Relaxed point defects in K2Ba10Si4O19 (P4/m)

Each is one defect in a periodic cell, named by the atoms that it adds and removes. Nearby atoms may have rearranged, and its site needn't be the most stable one. Unless it was free, the lattice is the bulk crystal's, which may come from another functional.

One interstitial O atom (Ba20K4O39Si8, net moment 2 μB), relaxed in r2SCAN with the lattice free:
71
Lattice="-7.35 -7.3526 -0.0003 -7.3453 7.3481 0.0002 22.0428 0.0073 -11.0868" pbc="T T T"
O 7.352 0.017 -11.08
O 14.7 0.019 -11.076
Ba 15.999 -2.259 -11.011
Ba 19.759 -1.288 -11.01
Ba 9.64 1.325 -11.011
Ba 13.4 2.297 -11.011
O 11.027 3.693 -11.017
O 11.932 -6.364 -9.338
O 13.726 -2.757 -9.34
O 10.117 -0.95 -9.337
O 15.674 2.795 -9.341
O 6.498 -2.708 -9.243
O 17.416 -0.825 -9.243
O 11.983 0.863 -9.243
O 8.205 2.74 -9.243
Ba 11.025 -3.658 -8.513
Si 7.422 -3.671 -8.292
Si 11.013 -0.054 -8.291
K 7.352 0.017 -8.336
K 14.7 0.019 -8.335
Si 3.69 0.088 -8.291
Si 7.282 3.704 -8.291
Ba 11.027 3.692 -8.277
O 6.423 -4.538 -7.311
O 8.448 -2.901 -7.255
O 11.78 -1.085 -7.256
O 4.551 -0.916 -7.309
O 10.153 0.95 -7.309
O 2.924 1.119 -7.256
O 6.256 2.932 -7.255
O 8.282 4.57 -7.31
O 3.677 -3.66 -5.535
Ba 6.034 -2.287 -5.535
Ba -1.23 -2.186 -5.535
Ba 2.306 -1.303 -5.535
Ba 9.55 -1.217 -5.535
O 0.004 0.014 -5.534
O 7.352 0.016 -5.534
Ba 5.154 1.25 -5.534
Ba -2.297 1.332 -5.534
Ba 1.239 2.214 -5.534
Ba 8.67 2.32 -5.534
O -1.094 -4.419 -3.815
O 0.932 -2.782 -3.759
O -2.915 -1.091 -3.813
O 4.551 -0.917 -3.76
O -4.542 0.945 -3.76
O 2.924 1.118 -3.813
O -0.923 2.811 -3.758
O 1.103 4.449 -3.814
Si -0.068 -3.649 -2.777
Si -3.682 -0.059 -2.778
Si 3.691 0.087 -2.778
Ba -3.668 3.689 -2.792
Si 0.077 3.677 -2.777
K -7.343 0.011 -2.733
K 0.004 0.014 -2.734
Ba -3.67 -3.662 -2.556
O -8.197 -2.712 -1.826
O 2.721 -0.83 -1.826
O -2.712 0.858 -1.826
O -6.489 2.736 -1.826
O -6.371 -4.563 -1.729
O -0.97 -2.763 -1.728
O -4.578 -0.956 -1.731
O -10.108 0.979 -1.732
Ba -8.645 -5.06 -0.058
Ba -9.631 -1.297 -0.058
Ba -5.055 1.321 -0.059
O -3.668 3.688 -0.052
Ba -6.041 5.084 -0.058
